Relaxed structures from a DFT study of the C54 TiSi2(001) / 7.7 O atoms per nm² / bcc Mo(110) junction

They can include metastable forms and reference structures, such as a clean host or a free molecule. Learned potentials proposed many of the starting structures, and made any amorphous part.

The stack (Mo57O6Si44Ti22), relaxed in r2SCAN under constraints:
129
Lattice="8.2254 0 0 0.3277 9.4739 0 0 0 37" pbc="T T F"
Si 0.713 1.214 6.5
Si 3.481 1.155 6.5
Ti 6.21 1.184 6.507
Si 7.676 3.523 6.5
Ti 2.179 3.553 6.507
Si 4.908 3.582 6.5
Si 3.645 5.892 6.5
Ti 6.374 5.921 6.507
Si 0.877 5.951 6.5
Ti 2.343 8.29 6.507
Si 5.072 8.319 6.5
Si 7.84 8.26 6.5
Ti 0 0 8.623
Si 2.729 0.03 8.63
Si 1.466 2.339 8.63
Ti 4.195 2.368 8.623
Si 6.923 2.398 8.63
Ti 0.164 4.737 8.623
Si 5.661 4.707 8.63
Si 2.893 4.767 8.63
Si 1.63 7.076 8.63
Ti 4.359 7.105 8.623
Si 7.087 7.135 8.63
Si 5.824 9.444 8.63
Ti 0.087 2.371 10.747
Si 1.551 4.728 10.705
Ti 4.111 0.029 10.809
Si 6.814 0.02 10.775
Si 2.834 2.416 10.766
Si 5.589 2.352 10.81
Ti 4.279 4.728 10.784
Si 7.012 4.744 10.83
Si 5.75 7.042 10.802
Ti 8.469 7.096 10.812
Si 2.988 7.169 10.766
Si 1.693 9.453 10.782
Si 7.631 1.076 12.812
Si 1.059 3.501 12.778
Ti 2.19 5.959 12.825
Ti 2.222 1.133 12.906
Si 4.909 1.247 12.905
Si 3.474 3.555 12.896
Si 7.693 5.93 12.942
Si 4.905 5.97 12.9
Si 3.747 8.238 12.959
Ti 6.448 8.226 13.008
Si 0.93 8.335 12.984
Ti 6.268 3.552 13.084
O 0.38 3.535 14.385
Si 6.254 0.596 14.852
O 2.393 1.183 14.924
Si 0.77 5.217 14.879
Si 3.375 6.042 14.942
Ti 0.474 1.629 15.033
O 5.707 3.838 14.986
Ti 4.337 2.45 15.132
Ti 6.163 5.722 15.115
Ti 2.321 8.551 15.093
Si 7.935 7.792 15.165
Si 4.943 8.19 15.185
O 2.835 3.474 16.243
O 0.985 0.232 16.581
O 0.18 2.56 16.669
Mo 0.536 6.185 17.137
Mo 3.849 6.945 17.142
Ti 7.254 0.944 17.32
Ti 2.221 1.859 17.28
Si 2.686 4.687 17.431
Si 4.245 0.066 17.511
Si 6.806 7.903 17.576
Si 5.074 2.424 17.709
Si 8.095 3.837 17.703
Si 6.005 5.461 17.67
Si 1.69 8.439 17.7
Mo 4.385 4.858 19.533
Mo 5.764 0.551 19.57
Mo 0.573 1.417 19.645
Mo 6.61 3.17 19.58
Mo 1.422 4.021 19.584
Mo 2.253 6.573 19.583
Mo 5.262 7.437 19.576
Mo 8.299 8.333 19.601
Mo 3.104 9.175 19.586
Mo 3.558 2.289 19.652
Mo 7.467 5.783 19.663
Mo 4.27 0.126 21.809
Mo 7.281 1.004 21.804
Mo 2.059 1.854 21.818
Mo 5.096 2.709 21.819
Mo 8.113 3.599 21.811
Mo 2.917 4.452 21.796
Mo 5.916 5.301 21.808
Mo 0.739 6.163 21.828
Mo 3.762 7.02 21.804
Mo 6.775 7.892 21.816
Mo 1.581 8.73 21.802
Mo 5.776 0.563 24.017
Mo 0.569 1.424 24.014
Mo 3.584 2.289 24.01
Mo 6.605 3.151 24.016
Mo 1.404 4.009 24.024
Mo 4.425 4.871 24.013
Mo 7.446 5.736 24.021
Mo 2.244 6.592 24.02
Mo 5.262 7.449 24.015
Mo 8.282 8.32 24.017
Mo 3.084 9.174 24.022
Mo 4.261 0.134 26.24
Mo 7.282 0.995 26.24
Mo 2.077 1.856 26.24
Mo 5.098 2.717 26.24
Mo 8.119 3.579 26.24
Mo 2.915 4.44 26.24
Mo 5.935 5.301 26.24
Mo 0.731 6.162 26.24
Mo 3.752 7.024 26.24
Mo 6.773 7.885 26.24
Mo 1.568 8.746 26.24
Mo 5.772 0.564 28.457
Mo 0.567 1.426 28.457
Mo 3.588 2.287 28.457
Mo 6.609 3.148 28.457
Mo 1.404 4.009 28.457
Mo 4.425 4.871 28.457
Mo 7.446 5.732 28.457
Mo 2.241 6.593 28.457
Mo 5.262 7.454 28.457
Mo 8.283 8.316 28.457
Mo 3.078 9.177 28.457

The stack (Mo58O6Si44Ti22), relaxed in r2SCAN under constraints:
130
Lattice="8.2254 0 0 0.3277 9.4739 0 0 0 37" pbc="T T F"
Si 0.713 1.214 6.5
Si 3.481 1.155 6.5
Ti 6.21 1.184 6.507
Si 7.676 3.523 6.5
Ti 2.179 3.553 6.507
Si 4.908 3.582 6.5
Si 3.645 5.892 6.5
Ti 6.374 5.921 6.507
Si 0.877 5.951 6.5
Ti 2.343 8.29 6.507
Si 5.072 8.319 6.5
Si 7.84 8.26 6.5
Ti 0 0 8.623
Si 2.729 0.03 8.63
Si 1.466 2.339 8.63
Ti 4.195 2.368 8.623
Si 6.923 2.398 8.63
Ti 0.164 4.737 8.623
Si 5.661 4.707 8.63
Si 2.893 4.767 8.63
Si 1.63 7.076 8.63
Ti 4.359 7.105 8.623
Si 7.087 7.135 8.63
Si 5.824 9.444 8.63
Si 2.817 2.412 10.735
Ti 4.093 0 10.779
Si 5.574 2.308 10.822
Ti 0.084 2.39 10.789
Ti 4.291 4.723 10.797
Si 1.583 4.768 10.761
Si 7.028 4.785 10.817
Ti 0.253 7.117 10.771
Si 2.983 7.135 10.817
Si 5.752 7.088 10.784
Si 1.689 9.433 10.756
Si 7.124 9.472 10.768
Si 7.57 1.05 12.812
Si 5.127 5.938 12.827
Ti 2.072 1.212 12.86
Si 4.724 1.179 12.893
Si 3.471 3.526 12.911
Si 1.033 3.736 12.863
Si 7.855 5.942 12.891
Si 0.888 8.321 12.918
Si 3.597 8.348 12.931
Ti 6.241 3.551 13.027
Ti 2.29 5.996 13.008
Ti 6.399 8.254 13.028
O 4.345 3.617 14.408
Si 6.231 0.742 14.786
O 1.887 1.282 14.793
Ti 8.308 2.428 14.81
O 7.016 3.85 14.801
Si 4.087 6.874 14.83
Ti 6.485 5.598 15.093
Si 7.884 7.809 15.074
Ti 2.081 8.83 15.177
Ti 3.712 1.92 15.357
Si 1.731 6.114 15.541
Si 4.766 8.938 15.777
O 2.416 3.223 16.047
Mo 3.88 4.783 16.188
O 0.634 0.539 16.717
O 8.084 2.862 16.752
Mo 8.2 6.59 17.278
Ti 6.941 1.285 17.44
Mo 3.363 7.458 17.377
Ti 1.663 2.241 17.521
Si 5.612 5.844 17.66
Si 6.212 8.299 17.737
Si 3.683 0.633 17.791
Si 4.788 2.954 17.822
Si 7.723 4.128 17.829
Si 2.079 5.204 17.798
Si 1.272 8.856 17.895
Mo 4.002 5.085 19.544
Mo 5.376 0.778 19.71
Mo 0.159 1.646 19.841
Mo 3.197 2.51 19.81
Mo 6.269 3.367 19.784
Mo 1.006 4.243 19.801
Mo 7.014 5.993 19.81
Mo 1.798 6.876 19.752
Mo 4.819 7.669 19.788
Mo 7.864 8.564 19.756
Mo 2.684 9.433 19.825
Mo 3.871 0.356 21.991
Mo 6.877 1.225 21.989
Mo 1.665 2.095 22.007
Mo 4.69 2.946 21.969
Mo 7.715 3.827 22.007
Mo 2.522 4.681 21.953
Mo 5.502 5.52 21.957
Mo 0.31 6.389 21.994
Mo 3.345 7.235 21.974
Mo 6.36 8.116 21.983
Mo 1.156 8.964 21.993
Mo 5.366 0.797 24.189
Mo 0.16 1.655 24.193
Mo 3.177 2.523 24.185
Mo 6.197 3.383 24.187
Mo 0.998 4.245 24.199
Mo 4.017 5.101 24.178
Mo 7.032 5.967 24.192
Mo 1.834 6.823 24.189
Mo 4.853 7.677 24.189
Mo 7.869 8.547 24.194
Mo 2.677 9.403 24.196
Mo 3.85 0.365 26.413
Mo 6.871 1.226 26.413
Mo 1.666 2.088 26.413
Mo 4.687 2.949 26.413
Mo 7.708 3.81 26.413
Mo 2.504 4.671 26.413
Mo 5.524 5.533 26.413
Mo 0.32 6.394 26.413
Mo 3.341 7.255 26.413
Mo 6.362 8.116 26.413
Mo 1.157 8.978 26.413
Mo 5.361 0.796 28.63
Mo 0.156 1.657 28.63
Mo 3.177 2.518 28.63
Mo 6.198 3.379 28.63
Mo 0.993 4.241 28.63
Mo 4.014 5.102 28.63
Mo 7.035 5.963 28.63
Mo 1.83 6.824 28.63
Mo 4.851 7.686 28.63
Mo 7.872 8.547 28.63
Mo 2.667 9.408 28.63

The stack (Mo56O6Si44Ti22), relaxed in r2SCAN under constraints:
128
Lattice="8.2254 0 0 0.3277 9.4739 0 0 0 37" pbc="T T F"
Si 0.713 1.214 6.5
Si 3.481 1.155 6.5
Ti 6.21 1.184 6.507
Si 7.676 3.523 6.5
Ti 2.179 3.553 6.507
Si 4.908 3.582 6.5
Si 3.645 5.892 6.5
Ti 6.374 5.921 6.507
Si 0.877 5.951 6.5
Ti 2.343 8.29 6.507
Si 5.072 8.319 6.5
Si 7.84 8.26 6.5
Ti 0 0 8.623
Si 2.729 0.03 8.63
Si 1.466 2.339 8.63
Ti 4.195 2.368 8.623
Si 6.923 2.398 8.63
Ti 0.164 4.737 8.623
Si 5.661 4.707 8.63
Si 2.893 4.767 8.63
Si 1.63 7.076 8.63
Ti 4.359 7.105 8.623
Si 7.087 7.135 8.63
Si 5.824 9.444 8.63
Ti 8.306 2.366 10.726
Ti 4.119 0.01 10.786
Si 6.842 0.059 10.771
Si 2.804 2.394 10.763
Si 5.611 2.372 10.77
Si 1.537 4.699 10.802
Ti 4.28 4.743 10.78
Si 6.994 4.762 10.809
Si 2.947 7.112 10.783
Si 5.74 7.052 10.788
Ti 8.464 7.103 10.811
Si 1.719 9.429 10.78
Si 7.716 1.153 12.843
Si 4.797 1.364 12.819
Si 3.484 3.514 12.822
Si 0.755 3.534 12.85
Si 4.964 5.989 12.926
Si 3.702 8.217 12.854
Ti 6.474 8.301 12.904
Si 0.93 8.356 12.933
Ti 2.106 1.163 12.998
Ti 2.254 5.909 12.995
Si 7.788 5.856 12.957
Ti 6.287 3.582 13.088
Si 6.262 0.944 14.666
O 2.487 0.833 14.853
Si 5.056 8.278 14.875
Ti 2.145 3.58 14.972
O 6.021 3.927 14.953
Ti 6.314 5.864 15.07
Ti 2.337 8.456 15.053
Si 3.584 6.018 15.192
Si 0.824 6.107 15.197
Si 7.889 8.269 15.183
O 3.689 2.82 15.797
O 0.451 4.517 15.775
O 1.047 2.291 16.215
Ti 5.335 3.236 16.613
Ti 2.747 1.353 16.737
Ti 7.869 0.883 16.988
Mo 4.327 7.665 17.038
O 7.187 2.857 17.24
Si 0.508 3.572 17.242
Si 3.356 5.095 17.449
Si 5.005 0.512 17.542
Si 6.894 8.098 17.479
Si 6.101 5.697 17.58
Si 1.181 6.412 17.613
Si 2.033 8.728 17.632
Mo 1.891 3.906 19.274
Mo 1.128 1.306 19.392
Mo 4.11 2.188 19.412
Mo 7.108 2.986 19.418
Mo 7.898 5.604 19.444
Mo 4.864 4.719 19.468
Mo 2.768 6.581 19.522
Mo 0.504 8.211 19.468
Mo 3.645 9.138 19.503
Mo 6.344 0.468 19.582
Mo 5.724 7.362 19.592
Mo 2.584 1.788 21.628
Mo 5.602 2.617 21.641
Mo 0.388 3.463 21.612
Mo 4.774 0.042 21.716
Mo 7.821 0.894 21.68
Mo 3.393 4.337 21.666
Mo 6.429 5.172 21.67
Mo 1.233 6.046 21.663
Mo 4.254 6.913 21.708
Mo 7.281 7.762 21.714
Mo 2.071 8.656 21.688
Mo 6.279 0.469 23.89
Mo 1.071 1.334 23.876
Mo 4.086 2.192 23.878
Mo 7.115 3.044 23.874
Mo 1.907 3.907 23.871
Mo 4.928 4.754 23.879
Mo 7.95 5.615 23.881
Mo 2.734 6.491 23.886
Mo 5.762 7.346 23.896
Mo 0.56 8.208 23.887
Mo 3.579 9.087 23.887
Mo 4.764 0.031 26.105
Mo 7.785 0.892 26.105
Mo 2.58 1.754 26.105
Mo 5.601 2.615 26.105
Mo 0.396 3.476 26.105
Mo 3.417 4.338 26.105
Mo 6.438 5.199 26.105
Mo 1.234 6.06 26.105
Mo 4.254 6.921 26.105
Mo 7.275 7.783 26.105
Mo 2.071 8.644 26.105
Mo 6.274 0.462 28.322
Mo 1.07 1.323 28.322
Mo 4.091 2.184 28.322
Mo 7.111 3.046 28.322
Mo 1.907 3.907 28.322
Mo 4.928 4.768 28.322
Mo 7.949 5.629 28.322
Mo 2.744 6.491 28.322
Mo 5.765 7.352 28.322
Mo 0.56 8.213 28.322
Mo 3.581 9.074 28.322

The stack (Mo57O6Si44Ti22), relaxed in r2SCAN under constraints:
129
Lattice="8.2254 0 0 0.3277 9.4739 0 0 0 37" pbc="T T F"
Si 0.713 1.214 6.5
Si 3.481 1.155 6.5
Ti 6.21 1.184 6.507
Si 7.676 3.523 6.5
Ti 2.179 3.553 6.507
Si 4.908 3.582 6.5
Si 3.645 5.892 6.5
Ti 6.374 5.921 6.507
Si 0.877 5.951 6.5
Ti 2.343 8.29 6.507
Si 5.072 8.319 6.5
Si 7.84 8.26 6.5
Ti 0 0 8.623
Si 2.729 0.03 8.63
Si 1.466 2.339 8.63
Ti 4.195 2.368 8.623
Si 6.923 2.398 8.63
Ti 0.164 4.737 8.623
Si 5.661 4.707 8.63
Si 2.893 4.767 8.63
Si 1.63 7.076 8.63
Ti 4.359 7.105 8.623
Si 7.087 7.135 8.63
Si 5.824 9.444 8.63
Ti 8.3 2.356 10.702
Si 1.537 4.699 10.741
Ti 4.117 0 10.803
Si 6.853 0.051 10.803
Si 2.822 2.389 10.817
Si 5.583 2.356 10.792
Ti 4.266 4.733 10.802
Si 6.991 4.742 10.773
Si 5.752 7.066 10.786
Ti 8.461 7.102 10.814
Si 2.984 7.175 10.772
Si 1.733 9.456 10.812
Si 0.737 3.554 12.749
Si 4.856 1.262 12.849
Ti 2.203 5.989 12.845
Si 7.764 1.217 12.86
Si 3.463 3.597 12.921
Si 7.676 5.839 12.893
Si 4.95 6.014 12.893
Ti 6.288 3.567 13.039
Si 3.716 8.29 12.996
Ti 6.416 8.274 12.966
Si 0.909 8.405 12.957
Ti 2.163 1.21 13.078
Si 6.365 0.819 14.684
Ti 1.807 3.366 14.945
O 5.841 3.864 14.945
Si 3.579 5.963 14.939
Si 0.769 6.21 14.855
O 2.611 1.527 15.036
Ti 4.512 2.465 15.112
Ti 6.249 5.781 15.09
Ti 2.237 8.273 15.11
Si 4.918 8.223 15.217
Si 7.673 8.161 15.289
O 0.722 4.808 15.755
O 3.18 3.402 16.432
O 0.61 2.435 16.465
O 1.737 9.429 16.648
Ti 7.767 0.749 17.196
Mo 4.105 6.763 17.194
Ti 2.501 1.605 17.254
Mo 1.051 5.932 17.53
Si 4.872 9.295 17.552
Si 5.466 2.156 17.691
Si 3.176 4.511 17.71
Si 6.261 5.356 17.67
Si 7.226 7.672 17.668
Si 2.068 8.215 17.81
Si 0.321 3.323 17.863
Mo 6.16 0.285 19.554
Mo 6.979 2.868 19.641
Mo 4.807 4.622 19.613
Mo 5.64 7.213 19.606
Mo 0.956 1.183 19.666
Mo 3.96 2.053 19.685
Mo 1.82 3.748 19.703
Mo 7.832 5.49 19.665
Mo 2.619 6.35 19.702
Mo 0.447 8.101 19.691
Mo 3.483 8.954 19.66
Mo 7.657 0.761 21.865
Mo 2.453 1.602 21.886
Mo 5.476 2.454 21.866
Mo 0.266 3.341 21.878
Mo 3.303 4.202 21.876
Mo 6.305 5.053 21.873
Mo 1.116 5.914 21.895
Mo 4.157 6.779 21.877
Mo 7.162 7.64 21.861
Mo 1.961 8.494 21.866
Mo 4.988 9.357 21.856
Mo 6.162 0.313 24.073
Mo 0.955 1.174 24.074
Mo 3.972 2.039 24.071
Mo 6.989 2.899 24.081
Mo 1.789 3.761 24.087
Mo 4.816 4.619 24.075
Mo 7.828 5.486 24.082
Mo 2.627 6.348 24.087
Mo 5.643 7.205 24.076
Mo 0.438 8.072 24.08
Mo 3.467 8.929 24.087
Mo 7.667 0.745 26.302
Mo 2.462 1.606 26.302
Mo 5.483 2.468 26.302
Mo 0.278 3.329 26.302
Mo 3.299 4.19 26.302
Mo 6.32 5.051 26.302
Mo 1.116 5.913 26.302
Mo 4.136 6.774 26.302
Mo 7.157 7.635 26.302
Mo 1.953 8.496 26.302
Mo 4.974 9.358 26.302
Mo 6.156 0.314 28.519
Mo 0.952 1.176 28.519
Mo 3.973 2.037 28.519
Mo 6.993 2.898 28.519
Mo 1.789 3.759 28.519
Mo 4.81 4.621 28.519
Mo 7.831 5.482 28.519
Mo 2.626 6.343 28.519
Mo 5.647 7.204 28.519
Mo 0.442 8.066 28.519
Mo 3.463 8.927 28.519

The stack (Mo59O6Si44Ti22), relaxed in r2SCAN under constraints:
131
Lattice="8.2254 0 0 0.3277 9.4739 0 0 0 37" pbc="T T F"
Si 0.713 1.214 6.5
Si 3.481 1.155 6.5
Ti 6.21 1.184 6.507
Si 7.676 3.523 6.5
Ti 2.179 3.553 6.507
Si 4.908 3.582 6.5
Si 3.645 5.892 6.5
Ti 6.374 5.921 6.507
Si 0.877 5.951 6.5
Ti 2.343 8.29 6.507
Si 5.072 8.319 6.5
Si 7.84 8.26 6.5
Ti 0 0 8.623
Si 2.729 0.03 8.63
Si 1.466 2.339 8.63
Ti 4.195 2.368 8.623
Si 6.923 2.398 8.63
Ti 0.164 4.737 8.623
Si 5.661 4.707 8.63
Si 2.893 4.767 8.63
Si 1.63 7.076 8.63
Ti 4.359 7.105 8.623
Si 7.087 7.135 8.63
Si 5.824 9.444 8.63
Si 2.809 2.376 10.744
Si 5.586 2.35 10.747
Si 1.582 4.705 10.748
Ti 4.101 0.017 10.768
Si 6.809 0.014 10.794
Ti 0.087 2.371 10.787
Ti 4.295 4.747 10.832
Si 6.988 4.788 10.778
Ti 0.248 7.087 10.818
Si 2.972 7.146 10.776
Si 5.776 7.107 10.829
Si 1.687 9.411 10.757
Si 7.583 1.108 12.8
Si 4.944 1.268 12.807
Si 3.404 3.44 12.83
Ti 2.099 1.109 12.898
Si 0.803 3.651 12.887
Si 7.765 5.841 12.935
Ti 2.302 5.901 12.923
Si 3.758 8.198 12.877
Si 0.965 8.292 12.941
Ti 6.23 3.572 12.996
Si 4.973 6.064 12.985
Ti 6.449 8.335 13.173
O 0.576 3.183 14.504
O 2.352 0.814 14.73
O 5.834 3.988 14.872
Si 0.895 6.161 14.916
Si 6.676 0.708 14.955
Ti 4.162 1.131 15.221
Ti 6.367 5.94 15.212
Si 3.654 5.982 15.157
Ti 2.338 8.443 15.162
Si 5.026 8.178 15.524
Ti 1.964 3.927 15.614
Si 7.913 8.099 15.63
Mo 7.148 2.825 15.854
O 3.385 2.686 16.01
Mo 4.74 4.161 16.641
O 1.609 0.134 16.929
O 0.777 2.591 16.881
Mo 0.728 6.253 17.34
Ti 7.997 0.785 17.501
Mo 4.226 6.906 17.544
Ti 2.607 1.812 17.702
Si 4.57 0.025 17.789
Si 6.508 5.475 17.872
Si 7.03 7.904 17.929
Si 5.897 2.392 18.005
Si 2.796 4.79 18.023
Si 2.177 8.313 18.01
Si 0.469 3.755 18.152
Mo 4.926 4.643 19.735
Mo 6.287 0.332 19.802
Mo 4.149 2.058 19.918
Mo 2.675 6.399 19.948
Mo 5.703 7.217 19.945
Mo 0.538 8.105 19.912
Mo 3.59 8.975 19.939
Mo 1.104 1.175 20.001
Mo 7.225 2.9 20.027
Mo 7.932 5.527 19.981
Mo 1.959 3.719 20.112
Mo 5.605 2.477 22.134
Mo 6.427 5.069 22.131
Mo 4.26 6.777 22.138
Mo 7.273 7.657 22.143
Mo 5.116 9.37 22.139
Mo 7.795 0.746 22.161
Mo 2.603 1.606 22.178
Mo 0.402 3.353 22.207
Mo 3.462 4.214 22.161
Mo 1.228 5.931 22.181
Mo 2.078 8.507 22.155
Mo 6.284 0.33 24.357
Mo 1.08 1.185 24.371
Mo 4.1 2.051 24.362
Mo 7.113 2.915 24.367
Mo 1.919 3.772 24.378
Mo 4.939 4.639 24.357
Mo 7.948 5.506 24.369
Mo 2.752 6.362 24.368
Mo 5.774 7.218 24.361
Mo 0.564 8.083 24.367
Mo 3.597 8.936 24.366
Mo 7.793 0.76 26.588
Mo 2.588 1.621 26.588
Mo 5.609 2.482 26.588
Mo 0.405 3.344 26.588
Mo 3.425 4.205 26.588
Mo 6.446 5.066 26.588
Mo 1.242 5.927 26.588
Mo 4.263 6.789 26.588
Mo 7.283 7.65 26.588
Mo 2.079 8.511 26.588
Mo 5.1 9.373 26.588
Mo 6.282 0.329 28.805
Mo 1.078 1.191 28.805
Mo 4.099 2.052 28.805
Mo 7.12 2.913 28.805
Mo 1.915 3.774 28.805
Mo 4.936 4.636 28.805
Mo 7.957 5.497 28.805
Mo 2.752 6.358 28.805
Mo 5.773 7.219 28.805
Mo 0.568 8.081 28.805
Mo 3.589 8.942 28.805

One of the parted halves (Mo57O2Si8Ti2), relaxed in r2SCAN with the first 22 atoms held:
69
Lattice="8.2254 0 0 0.3277 9.4739 0 0 0 37" pbc="T T F"
Mo 4.261 0.134 26.24
Mo 7.282 0.995 26.24
Mo 2.077 1.856 26.24
Mo 5.098 2.717 26.24
Mo 8.119 3.579 26.24
Mo 2.915 4.44 26.24
Mo 5.935 5.301 26.24
Mo 0.731 6.162 26.24
Mo 3.752 7.024 26.24
Mo 6.773 7.885 26.24
Mo 1.568 8.746 26.24
Mo 5.772 0.564 28.457
Mo 0.567 1.426 28.457
Mo 3.588 2.287 28.457
Mo 6.609 3.148 28.457
Mo 1.404 4.009 28.457
Mo 4.425 4.871 28.457
Mo 7.446 5.732 28.457
Mo 2.241 6.593 28.457
Mo 5.262 7.454 28.457
Mo 8.283 8.316 28.457
Mo 3.078 9.177 28.457
Si 2.07 6.775 15.733
O 2.642 3.542 16.297
O 0.95 0.499 16.517
Ti 2.106 2.017 17.214
Ti 7.415 1.131 17.343
Si 2.584 4.811 17.379
Mo 3.77 7.146 17.429
Si 5.99 5.756 17.493
Mo 0.43 6.242 17.468
Si 6.635 8.131 17.548
Si 4.268 0.209 17.581
Si 5.201 2.523 17.629
Si 1.61 8.635 17.553
Si 8.124 3.626 17.668
Mo 4.433 4.855 19.397
Mo 5.805 0.563 19.603
Mo 0.586 1.442 19.613
Mo 3.602 2.273 19.575
Mo 1.443 4.032 19.607
Mo 2.243 6.606 19.573
Mo 5.26 7.46 19.631
Mo 8.283 8.338 19.588
Mo 3.057 9.2 19.602
Mo 6.632 3.113 19.671
Mo 7.407 5.705 19.653
Mo 4.275 0.131 21.811
Mo 7.295 0.995 21.826
Mo 2.073 1.866 21.814
Mo 5.08 2.718 21.808
Mo 8.122 3.585 21.831
Mo 2.933 4.448 21.766
Mo 5.92 5.299 21.799
Mo 0.728 6.16 21.832
Mo 3.747 7.007 21.81
Mo 6.77 7.877 21.815
Mo 1.575 8.737 21.791
Mo 5.774 0.567 24.02
Mo 0.573 1.419 24.015
Mo 3.584 2.29 24.007
Mo 6.608 3.149 24.02
Mo 1.412 4.013 24.026
Mo 4.429 4.87 24.014
Mo 7.451 5.734 24.021
Mo 2.245 6.595 24.015
Mo 5.259 7.45 24.018
Mo 8.28 8.317 24.024
Mo 3.081 9.176 24.018

One of the parted halves (O4Si37Ti20), relaxed in r2SCAN with the first 24 atoms held:
61
Lattice="8.2254 0 0 0.3277 9.4739 0 0 0 37" pbc="T T F"
Si 0.713 1.214 6.5
Si 3.481 1.155 6.5
Ti 6.21 1.184 6.507
Si 7.676 3.523 6.5
Ti 2.179 3.553 6.507
Si 4.908 3.582 6.5
Si 3.645 5.892 6.5
Ti 6.374 5.921 6.507
Si 0.877 5.951 6.5
Ti 2.343 8.29 6.507
Si 5.072 8.319 6.5
Si 7.84 8.26 6.5
Ti 0 0 8.623
Si 2.729 0.03 8.63
Si 1.466 2.339 8.63
Ti 4.195 2.368 8.623
Si 6.923 2.398 8.63
Ti 0.164 4.737 8.623
Si 5.661 4.707 8.63
Si 2.893 4.767 8.63
Si 1.63 7.076 8.63
Ti 4.359 7.105 8.623
Si 7.087 7.135 8.63
Si 5.824 9.444 8.63
Ti 4.264 4.72 10.748
Ti 0.252 7.106 10.743
Ti 4.123 0.005 10.778
Si 6.849 0.078 10.822
Ti 8.302 2.345 10.798
Si 2.839 2.413 10.792
Si 5.6 2.352 10.837
Si 1.537 4.686 10.763
Si 6.987 4.71 10.776
Si 2.974 7.13 10.801
Si 5.754 7.072 10.777
Si 1.737 9.454 10.761
Si 4.876 5.969 12.804
Si 7.647 5.954 12.802
Si 0.968 8.371 12.834
Ti 2.14 1.175 12.902
Si 4.728 1.271 12.885
Si 0.947 3.488 12.875
Si 3.435 3.553 12.931
Ti 2.109 5.947 12.936
Si 3.734 8.338 12.967
Ti 6.463 8.274 12.976
Si 7.767 1.104 13.055
Ti 6.302 3.646 13.079
Si 6.138 0.799 14.701
Si 0.3 4.602 14.779
Ti 6.191 5.876 14.913
Si 3.604 6.209 14.86
Si 0.341 6.941 14.909
O 5.747 3.991 15.035
Ti 4.465 2.661 15.082
Si 4.917 8.334 15.112
Ti 2.263 8.622 15.086
Ti 1.564 2.058 15.766
O 0.472 3.552 16.021
O 1.281 0.363 16.287
O 3.177 2.572 16.35

One of the parted halves (Mo57O2Si7Ti2), relaxed in r2SCAN with the first 22 atoms held:
68
Lattice="8.2254 0 0 0.3277 9.4739 0 0 0 37" pbc="T T F"
Mo 4.261 0.134 26.24
Mo 7.282 0.995 26.24
Mo 2.077 1.856 26.24
Mo 5.098 2.717 26.24
Mo 8.119 3.579 26.24
Mo 2.915 4.44 26.24
Mo 5.935 5.301 26.24
Mo 0.731 6.162 26.24
Mo 3.752 7.024 26.24
Mo 6.773 7.885 26.24
Mo 1.568 8.746 26.24
Mo 5.772 0.564 28.457
Mo 0.567 1.426 28.457
Mo 3.588 2.287 28.457
Mo 6.609 3.148 28.457
Mo 1.404 4.009 28.457
Mo 4.425 4.871 28.457
Mo 7.446 5.732 28.457
Mo 2.241 6.593 28.457
Mo 5.262 7.454 28.457
Mo 8.283 8.316 28.457
Mo 3.078 9.177 28.457
O 2.64 3.532 16.3
O 0.954 0.517 16.514
Ti 2.116 2.008 17.218
Ti 7.434 1.138 17.339
Si 2.592 4.787 17.407
Si 5.983 5.788 17.471
Mo 0.479 6.25 17.499
Mo 3.701 7.115 17.467
Si 4.256 0.158 17.602
Si 5.196 2.475 17.627
Si 6.703 8.146 17.553
Si 1.608 8.634 17.557
Si 8.143 3.636 17.678
Mo 4.455 4.847 19.424
Mo 5.802 0.555 19.6
Mo 0.585 1.441 19.614
Mo 3.604 2.274 19.578
Mo 1.454 4.014 19.632
Mo 7.436 5.722 19.594
Mo 2.24 6.606 19.562
Mo 5.227 7.459 19.564
Mo 8.283 8.346 19.621
Mo 3.043 9.213 19.628
Mo 6.631 3.118 19.66
Mo 4.279 0.126 21.808
Mo 7.293 1.002 21.828
Mo 2.072 1.865 21.824
Mo 5.081 2.711 21.807
Mo 8.115 3.592 21.824
Mo 2.931 4.448 21.769
Mo 5.909 5.304 21.796
Mo 0.728 6.159 21.835
Mo 3.747 7.007 21.81
Mo 6.771 7.87 21.814
Mo 1.576 8.736 21.797
Mo 5.773 0.566 24.021
Mo 0.571 1.42 24.015
Mo 3.586 2.29 24.008
Mo 6.608 3.15 24.02
Mo 1.414 4.013 24.028
Mo 4.436 4.871 24.009
Mo 7.452 5.732 24.022
Mo 2.245 6.594 24.017
Mo 5.258 7.451 24.02
Mo 8.276 8.316 24.022
Mo 3.081 9.174 24.021
